Relaxed structures from a DFT study of an O dangling bond (backed by one Si) near the interface of SiO2 on Si(001) (model 2)

They can include metastable forms and reference structures, such as a clean host or a free molecule. Learned potentials proposed many of the starting structures, and made any amorphous part.

A periodic cell (H11O168Si334, charge -1), relaxed in HSE06:
513
Lattice="12.1738 12.1738 0 -12.1738 12.1738 0 0.0833 -0.0539 29.9199" pbc="T T T"
H -0.098 8.208 0.097
H -0.037 20.356 0.097
Si -3.128 6.94 0.243
Si -3.092 19.144 0.225
Si -5.137 10.747 0.537
Si 7.059 10.752 0.546
Si 4.021 5.2 0.628
O -4.342 7.927 0.69
O 7.854 7.932 0.691
Si 4.104 17.429 0.687
Si 0.931 12.575 0.835
Si -11.249 12.577 0.861
O -3.538 17.759 0.934
O -3.588 5.577 0.977
Si -2.115 3.015 1.129
O 3.762 6.739 1.064
Si -1.038 7.754 1.131
H -8.664 13.365 1.144
Si -2.126 15.187 1.103
O 3.893 18.974 1.104
Si -1.01 19.947 1.12
O -10.142 11.416 1.196
O 2.042 11.424 1.171
H 3.54 13.401 1.152
Si -7.287 13.912 1.204
Si 4.928 13.929 1.238
Si 0.007 16.283 1.233
Si 0.021 4.094 1.281
Si -1.262 11.635 1.291
Si 10.913 11.656 1.31
O 2.97 9.083 1.898
O 2.977 21.266 1.931
Si 7.314 8.849 1.953
Si -4.868 8.851 1.954
Si -6.03 12.226 2.208
Si 6.159 12.217 2.223
Si -3.447 16.774 2.236
Si 1.119 2.32 2.348
Si -3.443 4.588 2.271
Si 1.123 14.515 2.3
Si -7.476 15.911 2.349
Si 3.509 7.622 2.409
Si 4.739 15.929 2.381
Si 3.54 19.823 2.449
Si -0.14 6.071 2.504
Si -1.194 9.651 2.503
Si 2.511 10.549 2.467
Si -9.668 10.558 2.489
Si -2.258 13.325 2.493
Si 9.916 13.33 2.521
Si -0.136 18.248 2.488
Si -1.191 21.836 2.499
Si -6.586 8.008 3.531
Si 5.57 7.989 3.488
Si -5.466 16.445 3.511
Si -3.16 9.193 3.643
Si 9.022 9.186 3.641
Si -7.816 11.495 3.624
Si 4.356 11.488 3.615
Si -4.254 12.835 3.637
Si 6.731 16.443 3.558
Si 2.947 2.997 3.699
Si 1.778 6.676 3.733
Si 7.924 12.835 3.658
Si 2.952 15.174 3.681
Si 1.785 18.845 3.723
Si 0.633 10.216 3.845
Si -1.915 17.631 3.837
Si -0.541 1.822 3.916
Si -1.914 5.464 3.858
Si -0.531 13.988 3.879
Si 0.626 22.394 3.858
Si -6.049 6.126 4.911
Si 6.116 6.12 4.885
Si -7.238 9.719 5.033
Si 4.93 9.7 5.01
Si -3.695 11.001 5.028
Si 8.484 10.992 5.033
Si -8.498 13.333 4.986
Si 3.673 13.331 4.972
Si 7.298 14.649 5.009
Si -4.879 14.658 4.978
Si 2.386 4.832 5.064
Si -2.55 7.358 5.066
Si 0.043 12.107 5.132
Si 2.386 17.003 5.057
Si -2.547 19.523 5.057
Si -1.214 3.661 5.189
Si 1.214 8.429 5.19
Si -1.209 15.828 5.164
Si 1.214 20.598 5.186
Si 0.038 24.28 5.151
Si 4.286 5.478 6.309
Si 4.284 17.649 6.313
Si -4.329 6.703 6.421
Si -0.684 7.888 6.446
Si -9.075 9.092 6.412
Si 3.102 9.092 6.409
Si 6.692 10.349 6.404
Si -5.476 10.363 6.419
Si -1.845 11.539 6.404
Si 10.327 11.534 6.418
Si -10.283 12.734 6.426
Si 1.89 12.735 6.417
Si -6.689 14.004 6.351
Si 5.476 13.998 6.356
Si -3.075 15.205 6.419
Si 9.099 15.207 6.443
Si -4.335 18.869 6.402
Si -0.683 20.054 6.442
Si 0.614 4.271 6.502
Si 0.611 16.44 6.49
Si 3.677 7.268 7.746
Si -6.083 12.19 7.743
Si 6.085 12.178 7.737
Si -7.296 15.832 7.714
Si 4.875 15.829 7.718
Si 3.676 19.441 7.748
Si 1.248 2.395 7.776
Si -3.682 4.872 7.775
Si -0.036 6.09 7.826
Si -4.902 8.532 7.777
Si 7.269 8.522 7.766
Si -1.244 9.731 7.786
Si -9.696 10.917 7.779
Si 2.479 10.919 7.774
Si -2.444 13.367 7.756
Si 9.731 13.364 7.768
Si 1.246 14.568 7.769
Si -3.683 17.042 7.76
Si -0.037 18.257 7.821
Si -1.244 21.896 7.788
Si -0.593 1.774 9.117
Si 3.066 3.036 9.115
Si 1.831 6.714 9.122
Si -6.716 7.915 9.136
Si 5.458 7.912 9.133
Si -3.071 9.118 9.128
Si 9.099 9.111 9.123
Si 0.617 10.331 9.112
Si -7.886 11.572 9.121
Si 4.285 11.569 9.12
Si -4.255 12.755 9.11
Si 7.912 12.751 9.108
Si -0.596 13.948 9.11
Si 3.062 15.208 9.114
Si -5.491 16.418 9.123
Si 6.68 16.419 9.127
Si 1.828 18.885 9.12
Si 0.616 22.502 9.114
Si -1.859 5.458 9.158
Si -1.863 17.628 9.15
Si -1.232 3.594 10.459
Si 2.44 4.872 10.452
Si -6.078 6.095 10.473
Si 6.095 6.094 10.471
Si -2.45 7.315 10.489
Si 1.223 8.534 10.503
Si -7.307 9.757 10.487
Si 4.864 9.754 10.485
Si -3.65 10.945 10.489
Si 8.52 10.94 10.484
Si 0.016 12.132 10.503
Si -8.509 13.376 10.49
Si 3.663 13.375 10.489
Si -4.889 14.559 10.46
Si 7.282 14.557 10.46
Si -1.234 15.767 10.454
Si 2.438 17.045 10.451
Si -2.453 19.483 10.485
Si 1.223 20.705 10.502
Si 0.017 24.303 10.506
Si 0.599 4.247 11.779
Si 4.272 5.477 11.81
Si -4.265 6.726 11.846
Si -0.63 7.936 11.848
Si -5.481 10.367 11.835
Si 6.689 10.366 11.832
Si -3.058 15.125 11.802
Si 9.114 15.126 11.803
Si 0.597 16.419 11.776
Si 4.272 17.651 11.807
Si -4.267 18.896 11.845
Si -0.633 20.107 11.844
Si -9.133 9.186 11.858
Si 3.04 9.185 11.86
Si -1.811 11.499 11.864
Si 10.359 11.497 11.86
Si -10.318 12.737 11.866
Si 1.853 12.737 11.866
Si -6.69 13.959 11.861
Si 5.48 13.961 11.861
Si 1.244 2.438 13.126
Si -3.673 4.816 13.077
Si -0.053 6.065 13.119
Si 3.685 7.332 13.128
Si 1.244 14.613 13.126
Si -3.675 16.986 13.076
Si -0.054 18.237 13.115
Si 3.69 19.506 13.123
Si -4.823 8.599 13.206
Si 7.346 8.598 13.201
Si -2.463 13.304 13.2
Si 9.708 13.302 13.196
Si -7.27 15.826 13.164
Si 4.901 15.829 13.164
Si -1.192 9.719 13.315
Si -9.744 10.944 13.336
Si 2.427 10.943 13.337
Si -6.141 12.123 13.258
Si 6.028 12.122 13.253
Si -1.194 21.892 13.308
Si -0.579 1.788 14.434
Si 1.799 6.734 14.363
Si -0.577 13.965 14.437
Si -1.904 17.583 14.444
Si 1.804 18.906 14.351
Si 3.079 3.033 14.479
Si -1.902 5.412 14.45
Si -6.656 7.958 14.492
Si 5.515 7.957 14.492
Si 3.078 15.21 14.481
Si -5.43 16.427 14.514
Si 6.743 16.433 14.511
Si -4.3 12.684 14.586
Si 7.868 12.684 14.58
Si -3.04 9.162 14.687
Si 9.13 9.161 14.678
Si -7.91 11.497 14.74
Si 4.261 11.496 14.737
Si 0.6 22.519 14.749
Si 0.601 10.343 14.757
Si 2.541 4.976 15.668
Si 2.54 17.155 15.669
Si -1.206 3.586 15.766
Si -5.816 6.2 15.787
Si -2.772 7.105 15.843
Si -4.771 14.603 15.841
Si 7.4 14.608 15.832
Si -1.203 15.765 15.768
Si -5.817 18.372 15.784
Si -2.774 19.278 15.829
Si -8.516 13.456 15.944
Si 3.661 13.457 15.941
Si 1.168 20.516 15.938
Si -0.025 0.142 15.999
Si 1.16 8.341 15.957
Si -0.021 12.318 16.002
Si -7.312 9.563 16.098
Si 4.856 9.564 16.096
Si -3.685 10.977 16.142
Si 8.482 10.975 16.131
O -4.304 6.651 16.405
O -4.304 18.824 16.399
Si 0.61 4.475 16.929
Si 0.607 16.667 16.933
Si 4.228 6.03 16.991
Si 4.229 18.206 16.992
Si -0.69 7.279 17.102
Si -0.688 19.466 17.07
Si -2.066 12.433 17.232
Si 10.097 12.434 17.216
Si -6.615 14.155 17.175
Si 5.562 14.159 17.17
Si -2.821 14.761 17.176
Si 9.346 14.761 17.172
Si 3.213 8.211 17.268
Si -10.387 13.096 17.331
Si 1.79 13.106 17.328
Si 3.213 20.388 17.263
Si -5.427 9.962 17.528
Si 6.74 9.961 17.521
O -0.061 5.843 17.561
O -0.065 18.036 17.565
O -6.852 15.515 18.033
O 5.316 15.512 18.035
H -10.011 11.968 18.218
H 2.161 11.987 18.228
O -6.179 13.021 18.242
O 6.014 13.025 18.23
O -0.843 20.304 18.441
Si 1.464 3.011 18.505
O -0.838 8.061 18.507
Si 1.466 15.196 18.499
O -3.053 3.341 18.635
O -3.036 15.523 18.637
Si 4.28 4.405 18.663
Si 4.282 16.583 18.665
O 3.008 8.494 18.877
O 3 20.674 18.869
O 2.906 3.61 18.993
Si -6.159 11.608 19.008
Si 6.029 11.615 19.003
O 2.903 15.795 19
O -2.223 10.145 19.18
O 9.901 10.164 19.182
Si -4.882 8.401 19.336
Si 7.292 8.392 19.316
O -3.334 20.01 19.34
O -3.334 7.849 19.408
Si -1.664 11.644 19.391
Si 10.489 11.656 19.376
O -5.914 7.139 19.48
O 6.263 7.131 19.488
Si -1.913 8.618 19.549
Si -1.93 20.806 19.497
O -7.64 11.357 19.619
O 4.548 11.376 19.618
O 0.516 2.961 19.813
O -0.094 11.695 19.839
O 0.511 15.127 19.803
O -0.111 23.883 19.801
O 4.891 4.937 20.059
O 4.9 17.113 20.059
O -5.099 11.698 20.232
O 7.083 11.707 20.23
Si -3.25 15.37 20.241
Si 8.916 15.379 20.242
Si 2.957 8.313 20.487
H -5.094 9.22 20.549
H 7.112 9.213 20.534
O -4.258 14.144 20.509
O 7.903 14.162 20.534
Si 2.94 20.481 20.479
Si 5.397 6.354 20.637
O -2.516 12.231 20.636
O 9.657 12.262 20.625
Si 5.395 18.538 20.63
O -9.851 12.171 20.791
O 2.35 12.185 20.799
O -1.834 2.891 20.926
O 1.462 7.91 20.94
O -1.83 15.051 20.934
O 1.444 20.051 20.911
O -1.207 20.75 20.921
O -3.903 4.503 20.971
O 4.087 7.251 20.982
O -1.189 8.591 20.979
Si -8.52 11.253 20.968
Si 3.678 11.261 20.97
Si -4.042 12.627 21.015
Si 8.132 12.639 21.02
O -3.904 16.656 20.98
O 4.077 19.424 20.971
Si -11.432 12.084 21.143
Si -0.258 2.75 21.207
O -8.929 9.714 21.189
O 3.273 9.722 21.187
Si 0.772 12.097 21.161
Si -0.252 14.924 21.202
O 0.178 1.294 21.747
Si 0.054 7.885 21.739
Si 0.02 20.029 21.684
O 0.196 13.477 21.756
O -0.434 18.487 21.781
O -5.839 6.005 21.906
O -0.375 6.341 21.854
O -5.844 18.148 21.911
O -7.62 11.709 22.216
O 4.575 11.694 22.229
O 0.585 23.097 22.217
O 0.121 3.82 22.334
O 0.651 10.964 22.274
O 0.136 15.993 22.327
Si -4.821 16.94 22.302
Si 7.369 16.981 22.299
H -4.227 12.485 22.459
H 7.951 12.479 22.463
O -5.584 15.571 22.732
O 6.608 15.622 22.756
Si -0.125 5.255 23.009
Si -0.161 17.437 22.964
O 0.078 20.758 23.129
O 0.139 8.632 23.182
Si 0.037 22.334 23.517
O -3.897 5.254 23.568
Si 0.078 10.208 23.562
O -3.927 17.366 23.588
O -7.191 13.727 23.749
O 5.019 13.738 23.71
O 1.137 17.957 23.743
O 1.179 5.711 23.812
O 10.717 10.718 23.796
O -1.425 10.754 23.813
Si -7.566 12.161 23.764
Si 4.662 12.174 23.764
O -1.344 5.314 24.048
O -1.373 17.461 24.01
Si -6.05 14.801 24.085
Si 6.122 14.838 24.09
O -9.008 11.883 24.416
O 3.218 11.924 24.446
Si -2.742 4.808 24.624
O -6.429 11.373 24.583
O 5.802 11.401 24.591
Si -2.753 16.963 24.637
O -2.622 3.2 24.727
O 1.022 10.509 24.844
O -3.937 10.636 24.766
O -4.821 14.019 24.808
O -2.619 15.355 24.796
O 1.022 22.578 24.76
O -5.804 8.863 24.94
O 8.283 10.585 24.878
O 7.335 14.084 24.856
O 5.63 6.356 24.957
O 6.34 8.883 24.962
Si -2.424 11.097 25.04
O 3.224 17.457 25.044
O 5.632 18.519 24.963
O 3.271 5.192 25.075
Si 9.792 11.119 25.066
O -6.66 15.912 25.067
O 5.427 15.919 25.053
O -2.497 12.712 25.247
O 9.646 12.737 25.158
Si 1.638 17.612 25.224
Si 1.685 5.299 25.28
Si -5.421 10.381 25.332
Si 6.773 10.384 25.372
Si 8.852 14.11 25.445
Si 4.788 5.09 25.517
Si -9.794 10.935 25.468
Si 2.426 10.998 25.496
Si -3.342 14.08 25.469
Si 4.733 17.287 25.502
O 1.096 3.832 25.637
O 0.982 16.179 25.649
Si -6.098 7.599 25.881
Si 6.062 7.603 25.888
O -8.839 9.68 25.863
O 3.341 9.732 25.9
O -2.979 5.462 26.087
O -2.975 17.659 26.082
O -1.85 10.18 26.237
O 1.243 18.827 26.216
O 1.277 6.5 26.301
O -1.703 22.508 26.284
O 2.909 14.645 26.585
O -4.775 7.246 26.736
O -4.785 19.437 26.74
O -10.129 11.65 26.831
Si 1.38 15.106 26.802
Si 1.038 2.829 26.93
O -7.282 7.912 26.923
O 4.866 7.912 26.927
O 2.155 11.783 26.876
O 0.456 13.751 26.855
O -0.055 1.587 26.961
O -5.484 10.537 26.96
O 6.653 10.547 26.994
O 8.795 14.408 27.027
O 4.816 5.17 27.123
O -3.45 14.361 27.053
O 4.734 17.329 27.117
H 3.627 14.834 27.195
Si -3.897 6.018 27.297
Si -8.418 8.995 27.271
Si 3.747 8.999 27.293
O -9.92 14.034 27.26
Si -3.873 18.234 27.303
O -0.136 8.5 27.493
O -0.069 20.783 27.546
Si 1.101 7.415 27.629
Si -1.024 9.869 27.579
Si 1.106 19.655 27.61
Si -0.88 22.228 27.649
Si 0.911 12.412 27.682
Si -11.103 12.685 27.665
O -0.144 11.204 27.849
O -4.82 17.037 27.847
O 7.294 16.987 27.773
O 2.436 8.296 27.909
O 2.492 20.431 27.941
O -0.028 23.517 28.016
O 0.746 3.909 28.106
O -6.6 15.093 28.079
O 5.409 15.091 28.1
O 1.151 15.887 28.18
Si -6.358 16.679 28.18
Si 5.761 16.68 28.161
O -7.726 10.044 28.306
O 4.428 10.039 28.345
Si -6.324 10.864 28.337
O -6.65 12.454 28.254
O 5.494 12.463 28.299
Si 5.835 10.866 28.379
O -2.838 12.316 28.523
O 9.281 12.352 28.539
Si 8.895 13.916 28.547
O -2.989 18.812 28.536
O -3.037 6.572 28.558
Si -3.308 13.864 28.569
O 0.914 18.485 28.744
O -2.139 9.782 28.775
O -2.078 22.025 28.78
O 0.925 6.376 28.867
Si -6.304 13.831 29.032
Si 5.867 13.85 29.051
O 1.273 12.9 29.186
Si 1.219 4.821 29.318
O -10.898 13.003 29.288
O 7.455 14.016 29.278
Si 1.297 17 29.318
O -2.323 2.68 29.446
O -4.709 13.89 29.363
O -2.323 14.824 29.419
Si -2.76 11.08 29.601
Si 9.44 11.117 29.6
O -6.733 17.278 29.627
O 5.472 17.297 29.615
O 2.814 4.668 29.684
O 2.856 16.93 29.803
